Relaxed structures from a DFT study of N on O's site in amorphous In-Zn oxide (In:Zn = 1:3)

They can include metastable forms and reference structures, such as a clean host or a free molecule. Learned potentials proposed many of the starting structures, and made any amorphous part.

A periodic cell (In18NO80Zn54, charge +1), relaxed in r2SCAN:
153
Lattice="12.4634 0 0 0 12.4634 0 0 0 12.4634" pbc="T T T"
O 0.564 4.794 0.02
In 0.885 6.897 -0.001
O 10.515 3.375 0.097
O 9.715 7.213 0.245
Zn 7.735 7.478 0.211
O 3.319 3.702 0.494
Zn 4.419 2.138 0.795
Zn 6.848 4.548 0.902
In 10.569 9.078 0.86
O 6.248 11.835 0.902
Zn 11.302 4.809 0.995
Zn 4.009 5.424 0.966
O 0.722 1.854 1.13
Zn 8.965 2.811 1.228
O 4.906 8.934 1.212
O 8.916 10.425 1.224
Zn 9.981 12.132 1.186
O 0.084 8.344 1.331
Zn 0.738 10.393 1.265
Zn 1.642 3.697 1.407
In 4.35 11.06 1.402
Zn 3.032 8.274 1.468
O 3.402 0.584 1.594
O 2.404 6.433 1.579
O 5.911 2.742 1.818
Zn 6.733 0.951 1.863
O 8.766 1.036 1.956
O 8.491 4.511 1.988
O 2.45 10.07 1.961
O 11.523 11.064 1.955
O 5.472 5.656 2.219
O 7.697 7.676 2.218
In 9.26 6.282 2.646
O 11.375 5.709 2.652
In 5.67 7.68 2.834
O 10.151 8.343 2.918
Zn 0.282 1.628 3.027
In 8.444 9.584 3.139
Zn 5.373 4.005 3.212
O 1.235 3.362 3.311
In 12.104 7.768 3.48
Zn 3.061 0.505 3.601
Zn 2.788 6.296 3.57
O 3.664 8.062 3.674
O 6.463 9.572 3.75
O 4.076 11.29 3.681
O 6.684 0.649 3.9
O 11.013 1.044 3.89
Zn 0.15 4.781 4.034
In 11.643 11.401 4.025
In 8.814 0.709 4.052
O 1.179 0.258 4.156
O 3.733 4.731 4.162
In 2.624 9.827 4.175
O 0.461 9.608 4.259
Zn 5.877 11.405 4.319
O 1.084 6.489 4.44
O 9.252 11.126 4.475
O 8.841 5.579 4.725
Zn 2.641 3.27 4.811
O 6.006 7.014 4.946
O 6.141 3.777 5.006
Zn 5.737 1.84 5.123
O 3.694 1.597 5.167
Zn 8.02 3.929 5.378
Zn 7.829 7.014 5.393
O 11.292 7.326 5.447
O 8.896 2.185 5.541
Zn 10.841 2.211 5.486
O 11.533 4.006 5.472
Zn 4.99 5.451 5.455
Zn 5.768 8.921 5.516
Zn 10.503 5.579 5.74
Zn 0.806 0.53 6.053
O 8.512 8.552 6.149
O 6.264 10.852 6.122
O 11.927 11.524 6.107
Zn 0.648 6.999 6.318
Zn 0.367 9.834 6.334
O 2.349 9.941 6.344
O 1.801 3.994 6.356
In 8.287 10.629 6.618
O 11.87 1.635 7.134
O 5.905 1.657 7.063
Zn 0.128 3.482 7.097
O 4.841 8.652 7.163
In 10.271 8.139 7.275
In 3.859 1.104 7.39
O 7.825 3.929 7.45
O 4.69 5.395 7.389
Zn 10.739 12.181 7.543
O 8.736 0.081 7.609
Zn 8.363 1.986 7.635
O 10.323 6.015 7.639
O 12.316 8.488 7.584
O 1.803 0.453 7.727
Zn 3.002 8.486 7.685
O 10.08 10.243 7.73
In 5.742 3.593 7.847
O 1.943 6.837 7.803
Zn 5.402 10.443 7.873
In 2.628 4.813 8.053
Zn 2.336 11.069 8.069
Zn 5.409 7.082 8.154
O 3.691 2.907 8.428
Zn 8.661 5.385 8.448
O 4.15 11.751 8.527
O 7.192 10.102 8.583
O 0.441 4.245 8.872
O 7.15 6.608 8.896
Zn 0.379 1.172 8.991
Zn 11.482 5.451 9.167
Zn 0.731 8.017 9.233
O 1.966 9.558 9.203
Zn 7.539 11.95 9.184
O 9.548 8.173 9.463
O 11.409 12.258 9.457
Zn 7.582 8.455 9.561
O 8.892 2.184 9.654
O 4.52 7.865 9.73
In 10.048 10.167 9.816
O 5.871 3.715 9.949
O 6.298 0.574 10.051
O 9.748 5.245 10.131
O 2.853 4.842 10.225
Zn 9.776 0.706 10.437
Zn 3.976 3.151 10.422
Zn 6.588 5.43 10.358
O 12.283 6.9 10.516
Zn 4.661 12.246 10.507
Zn 6.997 2.168 10.68
Zn 1.107 3.968 10.73
Zn 3.46 6.578 10.655
O 8.716 11.486 10.738
O 0.817 1.954 10.763
Zn 10.243 7.03 10.877
Zn 9.283 3.639 10.992
Zn 2.382 9.938 11.045
Zn 12.012 11.603 11.284
O 3.849 1.434 11.373
O 7.168 9.015 11.475
O 11.267 9.803 11.456
In 5.091 8.729 11.57
O 4.139 10.685 11.58
O 2.528 8.046 11.768
O 1.313 11.363 11.996
O 10.796 0.452 12.094
O 7.747 3.137 12.124
N 6.492 6.055 12.122
O 5.033 6.541 12.114
Zn 11.84 2.064 12.196
In 2.066 0.849 12.323
Zn 7.549 10.858 12.267

A periodic cell (In18NO80Zn54, charge +1), relaxed in HSE06:
153
Lattice="12.4634 0 0 0 12.4634 0 0 0 12.4634" pbc="T T T"
O 0.55 4.817 0.02
In 0.88 6.906 0
O 10.521 3.363 0.099
O 9.713 7.223 0.232
Zn 7.731 7.47 0.22
O 3.319 3.711 0.512
Zn 4.399 2.137 0.809
Zn 6.86 4.561 0.895
In 10.561 9.069 0.857
O 6.244 11.822 0.93
Zn 11.278 4.823 0.98
Zn 4.008 5.43 0.991
O 0.737 1.849 1.128
Zn 8.957 2.812 1.22
O 4.908 8.937 1.217
O 8.928 10.42 1.228
Zn 9.989 12.135 1.199
O 0.068 8.338 1.325
Zn 0.736 10.386 1.26
Zn 1.633 3.7 1.398
In 4.348 11.057 1.399
Zn 3.04 8.278 1.457
O 3.395 0.567 1.587
O 2.401 6.447 1.577
O 5.903 2.728 1.822
Zn 6.737 0.942 1.891
O 8.771 1.04 1.978
O 8.51 4.529 1.97
O 2.451 10.069 1.957
O 11.53 11.068 1.968
O 5.48 5.67 2.23
O 7.702 7.673 2.229
O 11.351 5.719 2.646
In 9.251 6.283 2.664
In 5.677 7.686 2.839
O 10.145 8.343 2.913
Zn 0.292 1.629 3.028
In 8.453 9.591 3.132
Zn 5.383 4.013 3.205
O 1.225 3.371 3.308
In 12.088 7.775 3.479
Zn 3.063 0.485 3.611
Zn 2.784 6.312 3.569
O 3.676 8.072 3.683
O 6.484 9.56 3.746
O 4.077 11.275 3.682
O 6.695 0.639 3.925
O 11.016 1.042 3.892
Zn 0.13 4.789 4.014
In 11.655 11.413 4.021
In 8.82 0.701 4.064
O 1.175 0.255 4.157
O 3.736 4.746 4.158
O 0.464 9.608 4.24
In 2.621 9.82 4.157
Zn 5.887 11.388 4.313
O 1.069 6.5 4.42
O 9.247 11.127 4.468
O 8.831 5.582 4.73
Zn 2.641 3.291 4.807
O 6.14 3.773 4.998
O 6.012 7.02 4.952
Zn 5.732 1.838 5.132
O 3.687 1.6 5.166
Zn 8.013 3.922 5.386
Zn 7.834 7.029 5.395
O 11.287 7.334 5.441
O 8.903 2.18 5.536
Zn 10.845 2.226 5.475
O 11.533 4.024 5.472
Zn 5 5.447 5.452
Zn 5.76 8.915 5.52
Zn 10.493 5.591 5.739
Zn 0.793 0.522 6.058
O 6.278 10.825 6.116
O 11.915 11.517 6.096
O 8.529 8.551 6.17
Zn 0.641 6.989 6.303
Zn 0.361 9.829 6.31
O 2.342 9.946 6.319
O 1.815 3.989 6.37
In 8.286 10.614 6.636
O 11.875 1.643 7.122
O 5.879 1.669 7.072
Zn 0.133 3.49 7.09
O 4.826 8.649 7.172
In 10.279 8.143 7.281
In 3.844 1.122 7.383
O 4.693 5.383 7.389
O 7.818 3.922 7.455
O 8.733 0.069 7.605
Zn 8.385 1.984 7.64
O 10.32 6.029 7.637
Zn 2.976 8.487 7.636
O 12.319 8.485 7.567
Zn 10.74 12.164 7.551
O 1.809 0.452 7.722
O 1.944 6.828 7.783
O 10.078 10.236 7.752
In 5.741 3.593 7.853
Zn 5.402 10.441 7.864
In 2.632 4.814 8.053
Zn 2.361 11.07 8.052
Zn 5.395 7.077 8.162
O 3.688 2.911 8.425
Zn 8.662 5.39 8.445
O 4.161 11.771 8.51
O 7.188 10.102 8.585
O 0.435 4.25 8.869
O 7.145 6.599 8.895
Zn 0.385 1.174 8.991
Zn 11.479 5.457 9.165
Zn 0.739 8.018 9.217
O 1.979 9.559 9.188
Zn 7.541 11.945 9.191
O 9.54 8.174 9.462
O 11.421 12.265 9.454
Zn 7.571 8.449 9.562
O 8.903 2.171 9.659
O 4.56 7.85 9.766
In 10.032 10.151 9.827
O 5.871 3.712 9.942
O 6.318 0.553 10.099
O 9.748 5.239 10.127
O 2.855 4.848 10.215
Zn 9.786 0.685 10.434
Zn 3.974 3.147 10.411
Zn 6.574 5.434 10.361
O 12.286 6.91 10.512
Zn 4.655 12.256 10.504
Zn 7.008 2.176 10.666
Zn 1.107 3.978 10.725
Zn 3.473 6.579 10.679
O 8.724 11.474 10.738
O 0.82 1.961 10.768
Zn 10.245 7.028 10.869
Zn 9.3 3.627 10.993
Zn 2.393 9.935 11.034
Zn 12.006 11.595 11.28
O 3.828 1.434 11.373
O 7.165 9.014 11.482
O 11.25 9.805 11.459
In 5.104 8.732 11.585
O 4.147 10.676 11.579
O 2.511 8.04 11.763
O 1.313 11.366 11.988
O 10.799 0.446 12.098
O 7.751 3.149 12.117
N 6.457 6.069 12.121
O 5.037 6.549 12.144
Zn 11.847 2.052 12.206
In 2.063 0.841 12.322
Zn 7.548 10.853 12.279

A periodic cell (In18O81Zn54), relaxed in r2SCAN:
153
Lattice="12.4634 0 0 0 12.4634 0 0 0 12.4634" pbc="T T T"
O 0.469 4.858 0.022
Zn 7.967 7.301 0.147
O 10.421 3.521 0.183
O 10.078 7.034 0.255
O 3.232 3.674 0.367
Zn 4.006 5.43 0.689
Zn 4.33 2.096 0.776
Zn 11.083 5.184 0.814
In 10.586 9.036 0.906
O 6.242 11.76 0.936
Zn 6.961 4.36 0.978
O 0.623 1.9 1.133
O 4.869 8.847 1.16
O 8.905 10.347 1.24
Zn 9.947 12.092 1.2
Zn 2.973 8.29 1.308
Zn 0.718 10.416 1.271
Zn 9.082 2.733 1.379
Zn 1.556 3.753 1.357
O 0.11 8.363 1.38
In 4.323 11.043 1.378
O 2.471 6.444 1.533
O 3.316 0.549 1.589
O 5.786 2.644 1.838
Zn 6.734 0.929 1.853
O 5.538 5.559 1.909
O 2.438 10.038 1.949
O 8.76 0.949 2.037
O 11.502 11.064 1.975
O 7.759 7.564 2.104
O 8.457 4.321 2.297
O 11.329 5.736 2.69
In 5.722 7.559 2.65
In 9.209 6.156 2.837
Zn 0.255 1.653 3.046
O 10.112 8.316 2.956
Zn 5.351 4.025 3.127
In 8.425 9.546 3.176
O 1.238 3.388 3.284
Zn 2.813 6.356 3.52
In 12.069 7.752 3.508
Zn 3.061 0.506 3.61
O 4.064 11.271 3.656
O 3.76 8.118 3.841
O 6.437 9.434 3.762
O 6.644 0.597 3.907
O 10.985 1.064 3.935
Zn 0.121 4.8 3.986
In 8.754 0.693 4.13
O 3.752 4.772 4.074
In 11.585 11.417 4.052
O 1.16 0.266 4.162
In 2.56 9.86 4.154
O 0.418 9.62 4.269
Zn 5.863 11.306 4.329
O 1.113 6.507 4.404
O 9.254 11.107 4.476
Zn 2.667 3.296 4.741
O 5.994 6.811 4.752
O 6.123 3.719 4.897
O 8.765 5.634 4.882
O 3.675 1.604 5.169
Zn 5.733 1.805 5.15
Zn 5.225 8.613 5.198
Zn 7.945 3.942 5.432
O 11.526 4.019 5.45
Zn 10.777 2.24 5.515
Zn 5.001 5.296 5.484
Zn 7.688 7.115 5.459
O 11.316 7.273 5.479
O 8.841 2.194 5.607
Zn 10.466 5.556 5.812
Zn 0.776 0.547 6.06
O 8.546 8.567 6.145
O 6.288 11.068 6.146
O 11.904 11.536 6.138
O 1.853 3.992 6.317
Zn 0.685 7.011 6.3
Zn 0.368 9.854 6.346
O 2.349 9.952 6.338
In 8.226 10.611 6.652
Zn 0.174 3.457 7.015
O 4.864 8.612 7.034
O 11.837 1.652 7.138
O 5.864 1.75 7.11
In 10.267 8.143 7.286
In 3.84 1.149 7.423
O 4.691 5.382 7.403
O 7.728 3.979 7.507
O 12.3 8.502 7.568
Zn 10.685 12.185 7.566
O 8.698 0.083 7.653
O 1.767 0.509 7.744
Zn 8.273 1.997 7.713
O 10.187 6.04 7.668
Zn 5.374 10.424 7.73
O 1.958 6.867 7.783
Zn 3.056 8.535 7.824
O 10.04 10.245 7.759
In 2.604 4.821 8.046
Zn 2.298 11.114 8.026
In 5.71 3.613 8.082
Zn 5.386 7.092 8.166
O 3.651 2.926 8.523
O 4.126 11.734 8.475
Zn 8.54 5.399 8.592
O 7.118 10.077 8.611
O 0.423 4.232 8.792
Zn 0.296 1.219 9.003
Zn 11.423 5.362 9.069
O 7.004 6.594 9.11
Zn 0.712 8.04 9.207
O 1.858 9.649 9.194
Zn 7.469 11.94 9.201
O 4.293 8.039 9.55
O 9.528 8.193 9.493
O 11.318 12.3 9.494
Zn 7.565 8.444 9.569
O 8.733 2.241 9.703
In 10.011 10.203 9.845
O 6.207 0.58 10.019
O 9.806 5.179 10.114
O 5.762 3.744 10.191
O 2.718 4.905 10.2
Zn 9.647 0.792 10.498
Zn 3.26 6.699 10.528
O 12.304 6.889 10.457
Zn 4.586 12.221 10.471
Zn 3.84 3.209 10.56
Zn 0.997 4.035 10.706
Zn 6.254 5.57 10.721
O 0.694 2.021 10.779
Zn 6.934 2.134 10.75
Zn 10.281 6.984 10.795
O 8.639 11.48 10.777
Zn 2.326 10.02 11.018
Zn 8.957 3.916 11.257
Zn 11.924 11.673 11.324
O 3.742 1.376 11.36
In 5.064 8.646 11.495
O 7.181 8.834 11.542
O 11.211 9.848 11.508
O 4.133 10.634 11.568
O 4.835 6.491 11.715
O 2.388 8.145 11.736
O 7.671 5.526 11.999
O 1.242 11.399 12.009
O 10.712 0.528 12.13
Zn 11.712 2.2 12.222
In 1.954 0.897 12.33
O 7.723 2.794 12.342
Zn 7.527 10.758 12.301
In 0.816 6.936 12.435

A periodic cell (In18NO80Zn54, net moment 1 μB), relaxed in r2SCAN:
153
Lattice="12.4634 0 0 0 12.4634 0 0 0 12.4634" pbc="T T T"
O 10.461 3.405 0.034
O 10.484 6.99 0.154
O 3.29 3.678 0.355
Zn 7.769 7.698 0.452
Zn 4.308 2.061 0.814
Zn 7.178 4.86 0.8
Zn 10.992 5.05 0.884
Zn 4.054 5.375 0.936
In 10.574 9.114 0.968
O 6.176 11.824 0.953
O 0.683 1.952 1.098
Zn 8.985 2.802 1.234
Zn 2.839 8.176 1.225
O 4.814 8.776 1.212
Zn 9.976 12.133 1.22
Zn 1.564 3.897 1.28
Zn 0.757 10.456 1.25
O 0.143 8.456 1.375
O 8.928 10.406 1.401
In 4.319 10.978 1.379
O 3.271 0.49 1.555
O 2.576 6.372 1.742
O 5.759 2.545 1.896
O 8.786 4.619 1.915
O 5.725 5.605 1.947
O 2.464 9.98 1.91
Zn 6.698 0.891 1.959
O 8.74 1.048 1.967
O 11.554 11.118 1.959
O 7.813 7.604 2.327
O 11.419 5.734 2.704
In 5.71 7.638 2.815
O 10.218 8.334 2.948
Zn 0.328 1.705 3.006
In 9.339 6.269 3.005
Zn 5.478 4.009 3.076
O 1.339 3.415 3.226
In 12.205 7.752 3.43
In 8.531 9.507 3.46
Zn 3.059 0.524 3.577
O 4.082 11.31 3.623
Zn 2.942 6.408 3.658
O 6.46 9.543 3.663
O 11.035 1.119 3.857
Zn 0.219 4.802 3.944
O 6.726 0.597 3.99
In 11.636 11.473 4.026
In 8.838 0.755 4.075
O 3.884 4.77 4.067
O 3.852 8.171 4.055
In 2.62 9.868 4.096
O 1.163 0.288 4.162
O 0.474 9.652 4.217
Zn 5.891 11.343 4.277
O 1.186 6.508 4.425
O 9.345 11.221 4.513
Zn 2.737 3.333 4.703
O 6.243 3.72 4.859
O 8.795 5.608 4.94
O 6.073 6.94 4.875
O 3.709 1.607 5.13
Zn 5.735 1.845 5.132
O 11.607 4.002 5.39
Zn 5.148 5.323 5.436
O 11.324 7.265 5.357
Zn 5.45 8.816 5.359
Zn 10.874 2.213 5.504
Zn 8.022 3.909 5.509
O 8.938 2.178 5.614
O 8.707 8.741 5.703
Zn 10.557 5.516 5.77
Zn 7.739 7.042 5.827
Zn 0.784 0.556 6.063
O 6.208 10.72 6.07
O 11.883 11.538 6.137
Zn 0.415 9.898 6.243
O 1.91 3.895 6.323
Zn 0.652 6.973 6.251
O 2.387 10.049 6.271
In 8.227 10.614 6.651
Zn 0.18 3.509 7.022
O 5.859 1.686 7.089
O 11.914 1.678 7.118
In 10.317 8.172 7.096
O 4.81 8.612 7.203
O 4.691 5.259 7.348
In 3.817 1.151 7.387
Zn 2.937 8.474 7.355
O 12.372 8.527 7.434
O 7.771 3.822 7.543
O 10.334 6.118 7.589
Zn 10.716 11.998 7.644
O 8.721 0.011 7.654
O 1.799 0.449 7.729
Zn 8.345 1.915 7.684
O 2.006 6.816 7.662
O 7.401 6.792 7.725
Zn 5.369 10.434 7.82
Zn 5.438 6.934 7.941
O 9.986 10.102 7.902
In 2.619 4.771 8.039
In 5.726 3.536 8.088
Zn 2.375 11.088 8.061
Zn 8.625 5.401 8.346
O 4.177 11.775 8.517
O 3.677 2.877 8.556
O 7.163 10.149 8.584
O 0.381 4.277 8.774
Zn 0.334 1.253 8.962
Zn 11.45 5.579 9.122
Zn 0.852 8.061 9.052
O 2.138 9.515 9.129
Zn 7.4 8.285 9.175
Zn 7.489 11.981 9.273
O 11.416 12.336 9.452
O 9.27 7.97 9.578
O 8.76 2.069 9.727
O 5.704 7.523 9.792
O 9.729 5.06 9.94
In 9.733 9.899 10.001
O 6.248 0.633 10.121
O 5.731 3.871 10.175
O 2.696 4.84 10.173
O 12.395 6.905 10.169
Zn 9.768 0.641 10.456
Zn 4.619 12.218 10.502
Zn 3.821 3.2 10.603
O 0.747 2.02 10.741
Zn 0.905 4.053 10.678
Zn 6.014 5.706 10.75
Zn 6.866 2.239 10.818
O 8.656 11.466 10.828
Zn 9.222 3.555 10.944
Zn 2.887 6.48 11.01
Zn 9.385 6.658 11.004
Zn 2.361 9.948 11.007
Zn 11.934 11.533 11.199
O 3.765 1.351 11.37
O 11.179 9.755 11.497
O 4.186 10.522 11.516
In 5.196 8.593 11.575
O 2.141 8.083 11.742
N 7.613 6.149 11.772
O 7.229 9.087 11.752
O 4.591 6.507 11.877
O 1.265 11.351 11.933
O 10.798 0.424 12.113
Zn 11.776 2.095 12.19
O 7.686 3.217 12.221
In 0.202 7.114 12.196
In 1.954 0.872 12.295
O 0.45 4.966 12.422
Zn 7.552 10.885 12.452

A periodic cell (In18NO80Zn54, net moment 1 μB), relaxed in HSE06:
153
Lattice="12.4634 0 0 0 12.4634 0 0 0 12.4634" pbc="T T T"
O 10.47 3.398 0.02
Zn 7.548 10.864 0
O 10.473 7.011 0.159
O 3.295 3.682 0.369
Zn 7.796 7.686 0.469
Zn 4.289 2.06 0.832
Zn 7.191 4.861 0.816
Zn 10.959 5.053 0.891
Zn 4.069 5.377 0.951
In 10.588 9.124 0.973
O 6.174 11.804 0.98
O 0.7 1.949 1.094
Zn 8.989 2.804 1.216
Zn 2.849 8.168 1.211
O 4.82 8.765 1.221
Zn 9.983 12.136 1.231
Zn 1.565 3.909 1.276
Zn 0.767 10.45 1.25
O 0.137 8.45 1.371
O 8.944 10.397 1.395
In 4.319 10.968 1.38
O 3.269 0.472 1.55
O 2.585 6.369 1.742
O 5.747 2.527 1.913
O 8.838 4.644 1.885
O 2.474 9.971 1.909
Zn 6.703 0.882 1.977
O 8.746 1.056 1.984
O 5.74 5.607 1.962
O 11.566 11.122 1.966
O 7.822 7.593 2.342
O 11.411 5.751 2.71
In 5.728 7.645 2.822
O 10.218 8.341 2.944
Zn 0.336 1.711 3.003
In 9.344 6.275 3.015
Zn 5.48 4.006 3.082
O 1.326 3.427 3.229
In 12.198 7.758 3.425
In 8.545 9.517 3.454
Zn 3.058 0.501 3.587
O 4.082 11.292 3.624
Zn 2.939 6.407 3.654
O 6.487 9.539 3.653
O 11.038 1.123 3.859
Zn 0.207 4.815 3.946
O 6.739 0.587 4.008
O 3.862 8.173 4.049
In 11.639 11.486 4.019
In 8.846 0.749 4.081
O 3.886 4.773 4.072
In 2.627 9.851 4.085
O 1.159 0.291 4.159
O 0.486 9.656 4.195
Zn 5.901 11.329 4.266
O 1.181 6.528 4.413
O 9.367 11.224 4.475
Zn 2.73 3.344 4.711
O 6.241 3.717 4.866
O 8.79 5.607 4.935
O 6.076 6.949 4.878
O 3.703 1.608 5.135
Zn 5.733 1.84 5.139
O 11.325 7.271 5.344
O 11.6 4.022 5.402
Zn 5.152 5.327 5.435
Zn 5.44 8.811 5.359
Zn 10.877 2.229 5.496
Zn 8.017 3.9 5.515
O 8.942 2.17 5.61
O 8.717 8.754 5.71
Zn 10.546 5.534 5.772
Zn 7.744 7.05 5.828
Zn 0.774 0.554 6.064
O 6.213 10.696 6.059
O 11.875 11.536 6.125
Zn 0.661 6.976 6.24
Zn 0.425 9.906 6.212
O 1.909 3.924 6.329
O 2.39 10.049 6.257
In 8.208 10.591 6.682
Zn 0.182 3.521 7.026
O 5.841 1.696 7.099
O 11.925 1.693 7.107
In 10.335 8.189 7.061
O 4.793 8.611 7.206
In 3.808 1.164 7.385
O 4.69 5.262 7.351
Zn 2.923 8.488 7.374
O 12.377 8.536 7.404
O 7.764 3.821 7.546
O 10.324 6.156 7.585
Zn 10.71 11.969 7.644
O 8.714 12.453 7.646
O 1.806 0.454 7.719
Zn 8.354 1.909 7.689
O 2 6.82 7.669
O 7.393 6.802 7.724
Zn 5.357 10.433 7.806
Zn 5.438 6.944 7.942
O 9.979 10.082 7.915
In 2.618 4.783 8.04
Zn 2.389 11.093 8.045
In 5.719 3.544 8.075
Zn 8.622 5.412 8.337
O 3.673 2.887 8.537
O 4.181 11.791 8.505
O 7.144 10.146 8.582
O 0.368 4.299 8.775
Zn 0.332 1.244 8.956
Zn 0.83 8.073 9.039
Zn 11.438 5.598 9.118
O 2.119 9.53 9.126
Zn 7.385 8.285 9.19
Zn 7.491 11.964 9.287
O 11.419 12.326 9.444
O 9.243 7.985 9.607
O 8.765 2.055 9.727
O 5.688 7.519 9.803
O 9.72 5.062 9.931
In 9.75 9.886 10.01
O 6.265 0.603 10.168
O 5.731 3.858 10.155
O 2.692 4.833 10.165
O 12.36 6.94 10.172
Zn 9.769 0.617 10.453
Zn 4.615 12.216 10.504
Zn 3.819 3.187 10.582
O 0.746 2.016 10.739
Zn 0.9 4.049 10.671
Zn 5.997 5.695 10.744
Zn 6.875 2.242 10.803
O 8.668 11.439 10.823
Zn 9.229 3.552 10.937
Zn 2.889 6.461 11.028
Zn 9.401 6.66 10.997
Zn 2.363 9.935 11.01
Zn 11.936 11.54 11.206
O 3.748 1.348 11.368
O 11.181 9.764 11.504
O 4.189 10.497 11.517
In 5.204 8.579 11.592
O 2.123 8.067 11.739
N 7.608 6.148 11.76
O 7.217 9.066 11.777
O 4.59 6.506 11.884
O 1.27 11.358 11.933
O 10.795 0.424 12.114
Zn 11.786 2.086 12.198
O 7.688 3.227 12.217
In 0.184 7.115 12.191
In 1.956 0.868 12.296
O 0.438 4.983 12.417

A periodic cell (In18NO80Zn54, charge -1), relaxed in r2SCAN:
153
Lattice="12.4634 0 0 0 12.4634 0 0 0 12.4634" pbc="T T T"
O 10.431 3.455 0.119
O 10.566 6.953 0.132
O 3.308 3.68 0.326
Zn 7.656 7.652 0.345
Zn 4.29 2.045 0.812
Zn 7.255 4.821 0.782
Zn 11.125 5.069 0.861
Zn 4.064 5.385 0.914
In 10.543 9.053 0.947
O 6.165 11.846 0.957
O 0.668 1.97 1.091
Zn 2.86 8.177 1.214
O 4.817 8.798 1.204
Zn 0.74 10.446 1.243
Zn 9.982 12.111 1.214
Zn 9 2.776 1.321
Zn 1.599 3.89 1.275
O 0.132 8.46 1.376
O 8.934 10.387 1.387
In 4.308 10.991 1.367
O 3.228 0.478 1.544
O 2.564 6.373 1.72
O 5.713 5.619 1.931
O 2.455 9.979 1.898
Zn 6.715 0.905 1.97
O 8.75 0.991 2
O 5.652 2.472 2.007
O 11.556 11.127 1.966
O 8.537 4.42 2.225
O 7.813 7.611 2.262
O 11.375 5.701 2.707
In 5.726 7.631 2.79
O 10.201 8.289 2.934
Zn 0.333 1.703 2.999
In 9.269 6.198 2.953
Zn 5.562 4.047 3.065
O 1.351 3.415 3.217
In 12.181 7.745 3.425
In 8.537 9.485 3.44
Zn 3.066 0.529 3.57
Zn 2.944 6.404 3.636
O 4.084 11.31 3.614
O 6.469 9.537 3.657
O 11.046 1.125 3.868
Zn 0.22 4.795 3.931
O 6.739 0.584 4.015
O 3.853 8.17 4.037
In 11.636 11.475 4.027
In 8.845 0.739 4.101
O 3.898 4.784 4.056
In 2.618 9.864 4.077
O 1.169 0.288 4.161
O 0.469 9.649 4.211
Zn 5.894 11.337 4.274
O 1.178 6.505 4.395
O 9.361 11.199 4.507
Zn 2.769 3.339 4.684
O 6.248 3.727 4.869
O 6.088 6.942 4.864
O 8.803 5.636 4.953
O 3.712 1.605 5.127
Zn 5.738 1.854 5.121
Zn 5.457 8.81 5.337
O 11.61 4.018 5.385
Zn 5.154 5.328 5.432
O 11.343 7.284 5.369
Zn 10.877 2.227 5.504
Zn 8.037 3.92 5.484
O 8.946 2.182 5.621
O 8.721 8.738 5.718
Zn 10.56 5.539 5.759
Zn 7.741 7.046 5.85
Zn 0.787 0.561 6.062
O 6.218 10.717 6.068
O 11.883 11.541 6.145
Zn 0.659 6.974 6.235
Zn 0.413 9.895 6.232
O 1.931 3.907 6.299
O 2.386 10.051 6.252
In 8.234 10.603 6.657
Zn 0.202 3.522 6.996
O 5.861 1.7 7.083
O 11.933 1.698 7.105
In 10.321 8.17 7.124
O 4.816 8.609 7.174
O 4.703 5.257 7.344
Zn 2.947 8.479 7.332
In 3.83 1.157 7.388
O 12.377 8.54 7.439
O 7.781 3.832 7.53
O 8.726 0.011 7.644
O 10.353 6.118 7.594
O 2.019 6.819 7.629
O 1.805 0.459 7.728
Zn 8.361 1.929 7.696
O 7.407 6.783 7.747
Zn 10.716 11.974 7.664
Zn 5.383 10.418 7.82
Zn 5.442 6.935 7.94
O 9.983 10.094 7.938
In 2.637 4.77 8.025
Zn 2.377 11.092 8.038
In 5.747 3.543 8.108
Zn 8.646 5.39 8.367
O 4.179 11.763 8.495
O 3.687 2.88 8.561
O 7.178 10.135 8.587
O 0.419 4.271 8.751
Zn 0.328 1.28 8.954
Zn 0.874 8.06 9.034
Zn 11.473 5.559 9.123
O 2.148 9.522 9.114
Zn 7.389 8.259 9.23
Zn 7.49 11.981 9.261
O 11.416 12.373 9.451
O 9.267 7.932 9.611
O 8.742 2.098 9.731
O 5.644 7.568 9.768
O 9.784 4.991 9.923
In 9.659 9.874 10.036
O 6.218 0.628 10.066
O 0.002 6.872 10.15
O 5.748 3.875 10.194
O 2.714 4.856 10.155
Zn 9.76 0.682 10.459
Zn 4.601 12.22 10.489
Zn 3.849 3.222 10.617
O 0.721 2.04 10.745
Zn 0.938 4.058 10.659
Zn 6.859 2.199 10.821
Zn 6.066 5.748 10.801
O 8.657 11.504 10.826
Zn 9.116 3.618 11.03
Zn 2.901 6.51 10.966
Zn 9.371 6.57 11.038
Zn 2.343 9.973 10.993
Zn 11.894 11.539 11.19
O 3.745 1.349 11.365
O 11.15 9.759 11.497
O 4.159 10.549 11.516
In 5.184 8.62 11.557
O 2.149 8.112 11.729
O 7.204 9.158 11.697
N 7.666 6.045 11.811
O 4.568 6.539 11.869
O 1.232 11.356 11.92
O 10.792 0.452 12.117
Zn 11.742 2.14 12.197
In 0.243 7.135 12.175
In 1.923 0.875 12.281
O 7.678 3.037 12.299
O 0.501 4.967 12.407
Zn 7.539 10.904 12.461
